Relaxed point defects in RuO4 (P-43n)

Each is one defect in a periodic cell, named by the atoms that it adds and removes. Nearby atoms may have rearranged, and its site needn't be the most stable one. Unless it was free, the lattice is the bulk crystal's, which may come from another functional.

One interstitial Mg atom (MgO64Ru16, charge +2), relaxed in r2SCAN+rVV10:
81
Lattice="8.3081 8.3081 0 8.3081 0 -8.3081 0 8.3081 -8.3081" pbc="T T T"
O 11.206 11.621 -15.771
O 9.234 9.243 -15.688
O 15.571 15.611 -15.719
O 13.552 13.467 -15.608
Mg 10.352 10.356 -14.559
O 11.631 9.151 -13.718
O 9.203 7.367 -13.459
O 13.397 11.49 -13.483
O 15.679 13.615 -13.502
O 13.395 15.628 -13.539
O 11.443 13.396 -13.437
O 9.144 11.207 -13.29
O 7.051 9.412 -13.124
Ru 8.301 6.293 -12.509
Ru 12.458 12.458 -12.467
Ru 8.072 10.371 -12.213
O 9.337 5.354 -11.574
O 7.286 7.169 -11.493
O 11.487 11.44 -11.533
O 15.632 11.386 -11.532
O 13.425 13.425 -11.496
O 9.316 13.553 -11.452
O 11.492 7.407 -11.389
O 13.47 9.315 -11.369
O 5.043 9.329 -11.265
O 7.192 11.448 -11.292
O 11.424 15.672 -11.31
O 9.008 9.393 -11.234
Ru 12.477 8.356 -10.402
Ru 4.107 8.296 -10.324
O 9.416 3.482 -9.559
O 11.452 5.312 -9.413
O 5.121 7.281 -9.444
O 13.433 7.362 -9.435
O 15.61 9.217 -9.359
O 11.51 9.34 -9.439
O 7.176 5.12 -9.331
O 9.286 7.418 -9.345
O 3.155 9.205 -9.256
O 13.616 11.424 -9.252
O 9.401 11.488 -9.272
O 11.385 13.39 -9.296
O 9.218 15.577 -9.319
O 7.268 9.28 -9.192
O 5.227 11.485 -9.205
O 7.182 13.426 -9.249
Ru 10.373 4.392 -8.535
Ru 6.294 4.107 -8.319
Ru 8.321 8.316 -8.294
Ru 10.398 12.446 -8.308
Ru 6.212 12.472 -8.256
O 9.396 5.371 -7.598
O 7.359 3.153 -7.41
O 5.352 5.044 -7.288
O 7.425 7.264 -7.328
O 9.29 9.288 -7.325
O 7.175 11.507 -7.27
O 11.351 11.462 -7.333
O 9.46 13.458 -7.339
O 3.485 7.055 -7.202
O 11.489 7.341 -7.211
O 5.376 9.013 -7.226
O 13.459 9.274 -7.16
Ru 4.398 8.078 -6.246
Ru 12.449 8.306 -6.218
O 11.467 9.284 -5.265
O 5.32 7.2 -5.169
O 9.286 11.351 -5.153
O 5.141 3.168 -5.106
O 3.213 5.138 -5.146
O 7.412 5.226 -5.127
O 9.344 7.176 -5.102
O 7.346 9.404 -5.128
Ru 4.163 4.159 -4.156
Ru 8.31 10.399 -4.169
Ru 8.359 6.212 -4.138
O 3.173 3.212 -3.177
O 5.137 5.131 -3.184
O 7.363 7.179 -3.184
O 9.279 9.458 -3.159
Ru 8.244 8.248 -0.069

One interstitial Mg atom (MgO64Ru16, atomic moments summing to 1.8 μB), relaxed in r2SCAN+rVV10:
81
Lattice="8.3081 8.3081 0 8.3081 0 -8.3081 0 8.3081 -8.3081" pbc="T T T"
O 9.461 9.351 -15.758
O 11.28 11.635 -15.744
O 13.665 13.696 -15.652
O 15.787 15.74 -15.615
O 13.326 11.416 -13.621
O 13.432 15.613 -13.64
O 11.401 9.03 -13.467
O 11.453 13.425 -13.5
O 15.666 13.568 -13.453
O 9.304 7.198 -13.417
O 7.348 9.415 -13.449
O 9.285 11.355 -13.434
Ru 12.429 12.405 -12.582
Ru 8.313 6.229 -12.461
Ru 8.307 10.387 -12.463
O 11.469 11.452 -11.58
O 13.469 13.333 -11.636
O 9.271 5.26 -11.47
O 7.322 7.195 -11.503
O 5.218 9.011 -11.466
O 9.271 9.421 -11.476
O 7.324 11.348 -11.489
O 15.631 11.346 -11.499
O 9.269 13.568 -11.471
O 11.458 15.405 -11.459
O 13.412 9.287 -11.38
O 11.494 7.313 -11.294
Ru 4.193 8.047 -10.539
Ru 12.467 8.327 -10.366
O 5.11 7.058 -9.517
O 3.278 9.122 -9.504
O 9.314 3.425 -9.373
O 13.475 7.391 -9.392
O 11.492 9.314 -9.409
O 7.136 5.134 -9.268
O 11.244 5.402 -9.257
O 9.145 7.436 -9.323
O 15.727 9.316 -9.306
O 13.564 11.44 -9.272
O 9.385 11.486 -9.257
O 11.38 13.372 -9.319
O 7.299 13.671 -9.305
O 9.338 15.652 -9.325
O 7.151 9.341 -9.179
O 5.361 11.638 -9.187
Ru 6.209 4.119 -8.295
Ru 10.234 4.395 -8.346
Ru 0.114 8.362 -8.347
Ru 8.196 8.359 -8.282
Mg 4.162 10.381 -8.321
Ru 10.403 12.441 -8.31
Ru 6.385 12.714 -8.262
O 7.222 3.16 -7.347
O 5.236 5.056 -7.288
O 9.304 5.335 -7.301
O 7.285 7.335 -7.306
O 9.196 9.316 -7.323
O 11.354 11.45 -7.335
O 9.482 13.461 -7.338
O 11.442 7.387 -7.224
O 13.425 9.308 -7.214
O 7.312 11.748 -7.237
O 3.2 7.072 -7.105
O 5.036 9.133 -7.118
Ru 12.454 8.321 -6.254
Ru 4.117 8.061 -6.083
O 5.161 7.111 -5.164
O 11.514 9.281 -5.234
O 7.349 5.251 -5.133
O 9.293 7.196 -5.115
O 7.339 9.417 -5.138
O 9.297 11.35 -5.113
O 5.144 3.137 -5.034
O 3.15 5.024 -4.985
Ru 8.308 6.228 -4.151
Ru 8.31 10.38 -4.154
Ru 4.188 4.099 -4.035
O 7.323 7.202 -3.193
O 9.281 9.414 -3.174
O 5.167 5.12 -3.124
O 3.29 3.118 -2.988

One interstitial Mg atom (MgO64Ru16, charge -2), loosely relaxed in r2SCAN+rVV10:
81
Lattice="8.3081 8.3081 0 8.3081 0 -8.3081 0 8.3081 -8.3081" pbc="T T T"
O 9.425 9.281 -15.761
O 15.669 15.683 -15.654
O 11.34 11.879 -15.614
O 13.623 13.558 -15.612
O 11.398 8.968 -13.811
O 13.251 11.446 -13.565
O 9.246 7.178 -13.485
O 7.337 9.401 -13.469
O 9.381 11.251 -13.549
O 13.456 15.664 -13.533
O 11.431 13.501 -13.383
O 15.628 13.527 -13.442
Ru 8.276 6.227 -12.483
Ru 8.36 10.36 -12.528
Ru 12.394 12.439 -12.487
O 7.43 11.4 -11.578
O 9.256 5.293 -11.473
O 7.284 7.218 -11.54
O 9.293 9.382 -11.518
O 15.638 11.36 -11.472
O 11.414 11.471 -11.505
O 13.462 13.329 -11.527
O 9.322 13.542 -11.471
O 11.479 7.4 -11.402
O 13.401 9.367 -11.387
O 5.105 9.321 -11.292
O 11.467 15.685 -11.341
Ru 12.457 8.36 -10.416
Ru 4.164 8.292 -10.336
O 13.462 7.383 -9.473
O 11.326 5.426 -9.398
O 5.172 7.272 -9.449
O 9.189 7.425 -9.361
O 11.482 9.299 -9.405
O 9.243 15.575 -9.36
O 9.456 3.379 -9.306
O 7.175 5.071 -9.338
O 15.661 9.292 -9.33
O 7.257 9.388 -9.253
O 9.41 11.438 -9.268
O 7.185 13.338 -9.313
O 11.355 13.374 -9.315
O 3.171 9.212 -9.249
O 13.572 11.4 -9.238
O 5.14 11.478 -9.102
Ru 10.33 4.514 -8.386
Ru 6.282 4.072 -8.311
Ru 8.244 8.373 -8.33
Ru 10.387 12.425 -8.309
Ru 6.21 12.474 -8.24
O 7.329 3.11 -7.397
O 9.26 5.409 -7.431
O 7.271 7.37 -7.383
O 5.36 5.021 -7.262
O 9.245 9.298 -7.332
Mg 3.048 9.934 -7.344
O 11.36 11.464 -7.319
O 9.41 13.41 -7.347
O 3.366 6.796 -7.188
O 11.518 7.335 -7.191
O 4.972 9.031 -7.223
O 13.465 9.295 -7.182
O 7.178 11.522 -7.235
Ru 4.262 7.803 -6.162
Ru 12.483 8.32 -6.213
O 7.418 5.246 -5.152
O 11.498 9.295 -5.249
O 5.139 3.134 -5.064
O 9.318 7.234 -5.075
O 7.36 9.407 -5.11
O 9.307 11.355 -5.09
O 3.199 5.1 -5.032
O 5.349 7.227 -5.007
Ru 4.177 4.107 -4.073
Ru 8.352 6.217 -4.134
Ru 8.319 10.384 -4.123
O 3.197 3.141 -3.092
O 5.166 5.07 -3.102
O 7.353 7.148 -3.144
O 9.284 9.422 -3.123
Ru 8.334 8.297 -0.068

One interstitial Mg atom (MgO64Ru16, charge -4), relaxed in r2SCAN+rVV10:
81
Lattice="8.3081 8.3081 0 8.3081 0 -8.3081 0 8.3081 -8.3081" pbc="T T T"
O 9.445 9.354 -15.754
O 11.296 11.616 -15.723
O 13.643 13.647 -15.607
O 15.771 15.72 -15.613
O 13.331 11.415 -13.62
O 13.436 15.617 -13.618
O 11.408 9.07 -13.462
O 7.348 9.409 -13.462
O 11.457 13.434 -13.514
O 15.657 13.566 -13.455
O 9.31 7.201 -13.426
O 9.295 11.356 -13.427
Ru 12.431 12.414 -12.578
Ru 8.316 6.229 -12.46
Ru 8.303 10.383 -12.458
O 11.464 11.46 -11.566
O 13.471 13.353 -11.626
O 9.272 5.248 -11.464
O 7.326 7.206 -11.495
O 5.208 9.068 -11.476
O 9.265 9.413 -11.457
O 7.309 11.35 -11.485
O 15.615 11.357 -11.493
O 9.288 13.557 -11.477
O 11.467 15.446 -11.487
O 13.41 9.286 -11.385
O 11.491 7.308 -11.319
Ru 4.205 8.068 -10.533
Ru 12.461 8.318 -10.367
O 5.162 7.125 -9.49
O 3.262 9.128 -9.484
O 9.321 3.375 -9.367
O 13.471 7.374 -9.387
O 11.478 9.302 -9.399
O 7.162 5.135 -9.273
O 11.271 5.341 -9.302
O 9.159 7.411 -9.329
O 15.705 9.311 -9.317
O 9.389 11.485 -9.256
O 13.558 11.456 -9.286
O 11.378 13.395 -9.32
O 7.313 13.624 -9.305
O 9.336 15.646 -9.331
O 7.161 9.338 -9.191
O 5.338 11.625 -9.196
Ru 6.213 4.13 -8.298
Ru 10.247 4.374 -8.348
Ru 8.208 8.348 -8.287
Ru 0.098 8.355 -8.348
Mg 4.161 10.371 -8.316
Ru 10.404 12.453 -8.305
Ru 6.372 12.693 -8.249
O 7.219 3.165 -7.335
O 5.238 5.082 -7.292
O 9.293 5.287 -7.287
O 7.283 7.326 -7.306
O 9.212 9.312 -7.322
O 11.37 11.468 -7.324
O 9.462 13.462 -7.325
O 11.447 7.369 -7.235
O 13.439 9.294 -7.231
O 7.312 11.704 -7.235
O 3.162 7.136 -7.144
O 5.059 9.136 -7.135
Ru 12.458 8.315 -6.257
Ru 4.112 8.076 -6.09
O 11.509 9.283 -5.239
O 5.147 3.144 -5.067
O 7.324 5.251 -5.114
O 5.159 7.145 -5.139
O 9.274 7.205 -5.132
O 7.343 9.415 -5.147
O 9.305 11.36 -5.105
O 3.152 5.045 -5.011
Ru 4.186 4.105 -4.055
Ru 8.309 6.228 -4.143
Ru 8.306 10.385 -4.147
O 7.343 7.209 -3.158
O 5.165 5.122 -3.121
O 9.272 9.415 -3.149
O 3.283 3.113 -3.009

One interstitial Mg atom (MgO64Ru16, charge -1, atomic moments summing to 2.6 μB), relaxed in r2SCAN+rVV10:
81
Lattice="8.3081 8.3081 0 8.3081 0 -8.3081 0 8.3081 -8.3081" pbc="T T T"
O 9.43 9.292 -15.76
O 11.338 11.874 -15.622
O 13.64 13.563 -15.61
O 15.685 15.698 -15.646
O 11.399 8.967 -13.813
O 9.388 11.243 -13.553
O 13.252 11.448 -13.559
O 9.251 7.161 -13.491
O 7.352 9.396 -13.472
O 13.44 15.669 -13.53
O 11.442 13.502 -13.374
O 15.619 13.531 -13.442
Ru 8.276 6.223 -12.488
Ru 8.372 10.354 -12.533
Ru 12.4 12.439 -12.483
O 7.442 11.391 -11.585
O 9.25 5.286 -11.481
O 7.296 7.219 -11.544
O 9.305 9.379 -11.524
O 15.638 11.349 -11.479
O 11.415 11.479 -11.505
O 13.468 13.324 -11.526
O 9.328 13.552 -11.48
O 11.492 7.389 -11.383
O 13.405 9.363 -11.378
O 5.092 9.322 -11.289
O 11.468 15.677 -11.343
Ru 12.462 8.36 -10.407
Ru 4.162 8.284 -10.337
O 5.151 7.244 -9.456
O 13.468 7.392 -9.462
O 11.331 5.427 -9.399
O 9.192 7.437 -9.367
O 11.482 9.304 -9.411
O 9.237 15.585 -9.369
O 9.444 3.403 -9.32
O 7.158 5.085 -9.332
O 3.179 9.212 -9.253
O 15.685 9.303 -9.343
O 7.252 9.381 -9.261
O 9.414 11.435 -9.285
O 7.184 13.338 -9.319
O 11.353 13.374 -9.322
O 13.572 11.406 -9.235
O 5.149 11.48 -9.095
Ru 10.327 4.521 -8.386
Ru 6.277 4.077 -8.309
Ru 8.238 8.371 -8.336
Ru 10.379 12.428 -8.323
Ru 6.217 12.478 -8.24
O 7.325 3.115 -7.401
O 9.266 5.413 -7.419
O 7.276 7.361 -7.392
O 9.394 13.416 -7.377
O 5.358 5.017 -7.252
O 9.231 9.3 -7.338
Mg 3.061 9.938 -7.338
O 11.34 11.47 -7.324
O 11.51 7.346 -7.188
O 4.95 9.006 -7.229
O 13.452 9.303 -7.173
O 7.181 11.523 -7.239
O 3.339 6.758 -7.142
Ru 4.249 7.789 -6.151
Ru 12.471 8.328 -6.207
O 11.485 9.303 -5.247
O 7.41 5.244 -5.144
O 9.318 7.224 -5.092
O 7.365 9.407 -5.114
O 9.3 11.363 -5.102
O 5.13 3.125 -5.037
O 3.199 5.092 -5.008
O 5.353 7.221 -5.008
Ru 8.353 6.219 -4.143
Ru 8.323 10.386 -4.133
Ru 4.177 4.106 -4.048
O 7.363 7.156 -3.154
O 3.202 3.144 -3.064
O 5.172 5.068 -3.086
O 9.298 9.43 -3.144
Ru 8.341 8.309 -0.068

One interstitial Mg atom (MgO64Ru16, charge +1, atomic moments summing to 0.9 μB), relaxed in r2SCAN+rVV10:
81
Lattice="8.3081 8.3081 0 8.3081 0 -8.3081 0 8.3081 -8.3081" pbc="T T T"
O 9.223 9.239 -15.7
O 11.22 11.617 -15.747
O 15.563 15.598 -15.726
O 13.551 13.463 -15.607
Mg 10.338 10.345 -14.573
O 11.623 9.171 -13.707
O 9.201 7.363 -13.459
O 13.405 11.498 -13.476
O 15.68 13.61 -13.502
O 13.4 15.627 -13.542
O 11.449 13.406 -13.429
O 9.151 11.22 -13.311
O 7.066 9.405 -13.16
Ru 8.3 6.292 -12.508
Ru 12.46 12.462 -12.463
Ru 8.075 10.372 -12.231
O 9.336 5.353 -11.572
O 7.284 7.167 -11.491
O 11.491 11.448 -11.525
O 15.634 11.385 -11.527
O 13.43 13.43 -11.491
O 9.314 13.55 -11.456
O 11.484 7.407 -11.395
O 13.462 9.315 -11.373
O 5.049 9.329 -11.264
O 7.207 11.454 -11.289
O 11.428 15.673 -11.312
O 9.026 9.397 -11.242
Ru 12.469 8.355 -10.409
Ru 4.113 8.295 -10.323
O 9.421 3.467 -9.546
O 11.46 5.301 -9.417
O 5.126 7.278 -9.446
O 13.426 7.359 -9.444
O 15.595 9.22 -9.37
O 11.505 9.339 -9.441
O 7.173 5.122 -9.335
O 9.283 7.417 -9.342
O 3.164 9.201 -9.256
O 13.613 11.424 -9.253
O 9.402 11.491 -9.266
O 7.175 13.424 -9.251
O 11.384 13.392 -9.295
O 9.219 15.563 -9.328
O 7.27 9.281 -9.191
O 5.225 11.482 -9.205
Ru 10.376 4.393 -8.515
Ru 6.292 4.109 -8.321
Ru 8.321 8.317 -8.292
Ru 10.399 12.45 -8.304
Ru 6.209 12.468 -8.257
O 9.391 5.361 -7.559
O 7.355 3.157 -7.412
O 5.351 5.045 -7.287
O 7.421 7.267 -7.329
O 9.292 9.289 -7.321
O 7.176 11.506 -7.27
O 11.352 11.464 -7.33
O 9.459 13.458 -7.333
O 3.47 7.063 -7.197
O 11.494 7.345 -7.212
O 5.371 9.043 -7.222
O 13.461 9.276 -7.163
Ru 4.393 8.094 -6.244
Ru 12.455 8.308 -6.219
O 11.472 9.285 -5.265
O 5.314 7.199 -5.165
O 5.141 3.17 -5.109
O 3.21 5.136 -5.141
O 7.41 5.223 -5.132
O 9.34 7.177 -5.104
O 7.351 9.403 -5.122
O 9.289 11.35 -5.148
Ru 4.166 4.159 -4.154
Ru 8.314 10.398 -4.162
Ru 8.356 6.207 -4.143
O 3.176 3.207 -3.177
O 5.139 5.13 -3.182
O 7.359 7.172 -3.188
O 9.284 9.455 -3.156
Ru 8.235 8.241 -0.085

One interstitial Mg atom (MgO64Ru16, charge +2), loosely relaxed in HSE06:
81
Lattice="8.3081 8.3081 0 8.3081 0 -8.3081 0 8.3081 -8.3081" pbc="T T T"
O 11.197 11.621 -15.779
O 9.223 9.232 -15.701
O 15.583 15.621 -15.733
O 13.564 13.454 -15.62
Mg 10.346 10.348 -14.568
O 11.629 9.143 -13.727
O 13.387 15.643 -13.551
O 13.385 11.501 -13.471
O 15.693 13.626 -13.491
O 9.194 7.354 -13.447
O 11.455 13.385 -13.426
O 9.138 11.197 -13.292
O 7.069 9.428 -13.118
Ru 8.301 6.293 -12.509
Ru 12.457 12.457 -12.469
Ru 8.082 10.372 -12.221
O 9.324 5.366 -11.583
O 7.295 7.155 -11.506
O 15.646 11.374 -11.54
O 11.497 11.453 -11.545
O 13.413 13.412 -11.509
O 9.304 13.565 -11.464
O 11.497 7.421 -11.377
O 13.458 9.302 -11.357
O 5.035 9.317 -11.253
O 9.009 9.408 -11.255
O 7.215 11.436 -11.309
O 11.433 15.688 -11.299
Ru 12.474 8.356 -10.403
Ru 4.108 8.297 -10.325
O 9.431 3.49 -9.543
O 5.107 7.291 -9.458
O 11.523 9.33 -9.451
O 11.44 5.297 -9.392
O 13.416 7.37 -9.448
O 7.161 5.106 -9.321
O 9.278 7.433 -9.332
O 3.168 9.194 -9.269
O 15.621 9.202 -9.35
O 9.414 11.501 -9.26
O 11.373 13.382 -9.281
O 9.205 15.588 -9.309
O 7.282 9.27 -9.179
O 13.627 11.433 -9.236
O 5.239 11.491 -9.191
O 7.169 13.409 -9.241
Ru 10.374 4.386 -8.527
Ru 6.292 4.107 -8.317
Ru 8.322 8.318 -8.293
Ru 10.399 12.447 -8.307
Ru 6.212 12.469 -8.256
O 9.411 5.352 -7.599
O 7.345 3.166 -7.419
O 5.363 5.034 -7.299
O 7.438 7.278 -7.338
O 9.279 9.278 -7.336
O 7.162 11.519 -7.279
O 11.339 11.472 -7.345
O 9.473 13.446 -7.348
O 3.492 7.071 -7.185
O 11.504 7.352 -7.199
O 5.356 9.011 -7.21
O 13.448 9.266 -7.147
Ru 4.39 8.085 -6.244
Ru 12.451 8.307 -6.218
O 11.478 9.271 -5.277
O 5.303 7.219 -5.181
O 5.128 3.181 -5.095
O 3.225 5.127 -5.133
O 7.426 5.238 -5.12
O 9.335 7.164 -5.09
O 7.356 9.416 -5.113
O 9.273 11.339 -5.142
Ru 4.162 4.159 -4.156
Ru 8.31 10.399 -4.168
Ru 8.359 6.211 -4.141
O 3.184 3.223 -3.188
O 5.125 5.119 -3.196
O 7.372 7.166 -3.201
O 9.269 9.471 -3.17
Ru 8.244 8.247 -0.07

One interstitial Mg atom (MgO64Ru16, charge -2), loosely relaxed in HSE06:
81
Lattice="8.3081 8.3081 0 8.3081 0 -8.3081 0 8.3081 -8.3081" pbc="T T T"
O 9.42 9.326 -15.802
O 15.703 15.72 -15.667
O 11.338 11.835 -15.629
O 13.637 13.546 -15.631
O 11.397 8.995 -13.844
O 9.234 7.156 -13.472
O 7.36 9.416 -13.453
O 9.352 11.27 -13.51
O 13.273 11.475 -13.528
O 13.447 15.68 -13.549
O 11.463 13.493 -13.363
O 15.633 13.54 -13.428
Ru 8.274 6.225 -12.482
Ru 8.362 10.363 -12.516
Ru 12.41 12.445 -12.478
O 7.436 11.375 -11.567
O 9.238 5.299 -11.485
O 7.3 7.209 -11.549
O 9.287 9.396 -11.524
O 15.648 11.348 -11.485
O 11.442 11.489 -11.51
O 13.458 13.327 -11.525
O 9.306 13.558 -11.485
O 11.477 7.412 -11.386
O 13.388 9.354 -11.376
O 5.122 9.299 -11.269
O 11.494 15.711 -11.33
Ru 12.455 8.356 -10.428
Ru 4.174 8.299 -10.327
O 13.448 7.386 -9.504
O 11.331 5.365 -9.386
O 5.156 7.29 -9.446
O 11.496 9.282 -9.423
O 9.451 3.362 -9.299
O 7.16 5.062 -9.328
O 9.18 7.44 -9.338
O 3.188 9.218 -9.285
O 15.674 9.294 -9.319
O 9.422 11.444 -9.262
O 7.186 13.34 -9.298
O 11.327 13.364 -9.313
O 9.259 15.606 -9.34
O 7.273 9.37 -9.234
O 13.581 11.417 -9.22
O 5.178 11.502 -9.119
Ru 10.331 4.477 -8.378
Ru 6.278 4.081 -8.309
Ru 8.244 8.371 -8.319
Ru 10.378 12.428 -8.316
Ru 6.216 12.48 -8.248
O 7.304 3.131 -7.399
O 9.272 5.342 -7.408
O 7.292 7.376 -7.386
O 9.401 13.389 -7.372
O 5.364 5.018 -7.275
O 4.921 9.025 -7.255
O 9.233 9.286 -7.334
Mg 3.096 9.903 -7.316
O 7.17 11.544 -7.251
O 11.34 11.484 -7.334
O 3.29 6.807 -7.196
O 11.535 7.341 -7.178
O 13.446 9.285 -7.17
Ru 4.232 7.763 -6.181
Ru 12.482 8.318 -6.215
O 11.501 9.277 -5.269
O 5.124 3.139 -5.057
O 7.415 5.254 -5.127
O 9.297 7.216 -5.073
O 7.37 9.424 -5.103
O 9.285 11.348 -5.09
O 3.206 5.076 -5.008
O 5.33 7.278 -5.01
Ru 4.177 4.097 -4.071
Ru 8.344 6.218 -4.136
Ru 8.316 10.388 -4.129
O 7.367 7.141 -3.155
O 3.214 3.135 -3.107
O 5.155 5.039 -3.108
O 9.27 9.433 -3.149
Ru 8.356 8.324 -0.073

One interstitial Mg atom (MgO64Ru16, charge -4), relaxed in HSE06:
81
Lattice="8.3081 8.3081 0 8.3081 0 -8.3081 0 8.3081 -8.3081" pbc="T T T"
O 9.425 9.341 -15.76
O 11.289 11.615 -15.736
O 13.653 13.636 -15.62
O 15.783 15.735 -15.621
O 13.322 11.428 -13.6
O 13.425 15.632 -13.627
O 11.411 9.064 -13.475
O 11.47 13.421 -13.501
O 9.3 7.188 -13.409
O 7.358 9.422 -13.445
O 9.283 11.345 -13.414
O 15.667 13.578 -13.442
Ru 12.431 12.414 -12.578
Ru 8.313 6.23 -12.46
Ru 8.307 10.381 -12.458
O 11.477 11.473 -11.576
O 13.461 13.338 -11.639
O 9.257 5.262 -11.477
O 7.333 7.197 -11.513
O 5.202 9.065 -11.462
O 9.259 9.424 -11.474
O 7.326 11.338 -11.501
O 15.624 11.342 -11.506
O 9.278 13.573 -11.491
O 11.477 15.461 -11.479
O 13.401 9.273 -11.374
O 11.499 7.322 -11.307
Ru 4.204 8.073 -10.527
Ru 12.461 8.318 -10.37
O 5.154 7.131 -9.502
O 3.268 9.134 -9.495
O 9.325 3.384 -9.362
O 13.458 7.388 -9.401
O 11.491 9.291 -9.414
O 7.149 5.123 -9.262
O 11.258 5.335 -9.289
O 9.145 7.425 -9.316
O 15.716 9.294 -9.304
O 13.57 11.462 -9.268
O 11.369 13.384 -9.303
O 7.307 13.603 -9.301
O 9.324 15.659 -9.318
O 7.18 9.327 -9.182
O 9.402 11.495 -9.243
O 5.348 11.62 -9.188
Ru 10.248 4.367 -8.35
Ru 6.213 4.13 -8.299
Ru 8.205 8.349 -8.285
Ru 0.1 8.354 -8.347
Mg 4.161 10.37 -8.316
Ru 10.405 12.452 -8.304
Ru 6.371 12.686 -8.251
O 7.207 3.176 -7.347
O 5.251 5.069 -7.305
O 9.299 5.275 -7.301
O 7.293 7.34 -7.316
O 9.201 9.299 -7.333
O 11.358 11.475 -7.338
O 9.473 13.447 -7.338
O 11.461 7.383 -7.219
O 13.426 9.287 -7.214
O 7.306 11.707 -7.246
O 3.167 7.142 -7.133
O 5.048 9.143 -7.12
Ru 12.458 8.317 -6.253
Ru 4.11 8.078 -6.095
O 11.518 9.27 -5.248
O 5.133 3.159 -5.056
O 7.34 5.266 -5.105
O 5.15 7.16 -5.147
O 9.267 7.191 -5.118
O 7.354 9.426 -5.13
O 9.293 11.346 -5.097
O 3.163 5.031 -5
Ru 4.186 4.106 -4.052
Ru 8.31 6.228 -4.145
Ru 8.306 10.387 -4.148
O 7.357 7.197 -3.174
O 9.26 9.427 -3.167
O 5.155 5.109 -3.133
O 3.29 3.128 -3.025

One interstitial Fe atom (FeO64Ru16, charge +2, atomic moments summing to 3.8 μB), loosely relaxed in r2SCAN+rVV10:
81
Lattice="8.3081 8.3081 0 8.3081 0 -8.3081 0 8.3081 -8.3081" pbc="T T T"
O 11.361 11.424 -15.663
O 13.586 13.433 -15.664
O 15.64 15.63 -15.661
O 9.281 9.265 -15.625
O 11.516 9.287 -13.599
O 13.409 15.654 -13.586
O 15.595 13.659 -13.459
O 9.255 7.249 -13.421
O 7.321 9.413 -13.397
O 9.275 11.346 -13.418
O 13.445 11.497 -13.44
O 11.497 13.439 -13.418
Ru 8.297 6.254 -12.475
Ru 12.471 12.461 -12.455
Ru 8.302 10.389 -12.433
O 9.286 5.245 -11.573
O 9.274 9.414 -11.46
O 15.628 11.338 -11.475
O 7.324 11.355 -11.458
O 11.505 11.482 -11.488
O 13.453 13.427 -11.477
O 9.269 13.575 -11.489
O 7.353 7.194 -11.361
O 11.465 7.348 -11.351
O 5.127 9.274 -11.407
O 13.449 9.271 -11.357
O 11.538 15.604 -11.293
Ru 4.258 8.263 -10.399
Ru 12.462 8.308 -10.384
O 5.373 7.267 -9.509
O 9.173 7.155 -9.409
O 13.425 7.318 -9.422
O 3.345 9.205 -9.358
O 11.505 9.293 -9.415
O 9.387 3.207 -9.282
O 11.349 5.121 -9.251
O 15.637 9.308 -9.258
O 5.227 11.517 -9.324
O 9.421 11.521 -9.317
O 13.642 11.549 -9.254
O 7.22 13.39 -9.281
O 9.278 15.668 -9.297
Ru 7.561 7.375 -9.178
O 7.227 9.159 -9.161
O 11.37 13.463 -9.235
O 7.183 5.314 -9.13
Ru 8.302 0.006 -8.307
Ru 10.389 4.129 -8.286
Ru 6.212 12.448 -8.334
Ru 10.381 12.46 -8.306
Ru 6.214 4.197 -8.199
O 7.279 7.476 -7.38
O 7.187 3.208 -7.27
O 9.441 5.092 -7.283
O 9.059 9.494 -7.254
O 7.148 11.373 -7.34
O 11.339 11.459 -7.348
O 9.397 13.403 -7.31
O 5.183 5.071 -7.214
O 11.461 7.346 -7.218
O 3.302 7.38 -7.241
O 13.389 9.314 -7.194
Fe 7.435 9.397 -7.243
O 5.309 9.313 -7.124
Ru 4.226 8.326 -6.209
Ru 12.421 8.32 -6.241
O 11.437 9.273 -5.257
O 7.339 5.27 -5.165
O 5.123 7.324 -5.215
O 7.309 9.47 -5.238
O 5.112 3.178 -5.112
O 3.167 5.125 -5.097
O 9.281 7.211 -5.122
O 9.289 11.371 -5.063
Ru 8.302 6.23 -4.167
Ru 4.141 4.143 -4.131
Ru 8.3 10.385 -4.138
O 3.174 3.159 -3.158
O 5.116 5.108 -3.157
O 7.312 7.2 -3.206
O 9.243 9.376 -3.194
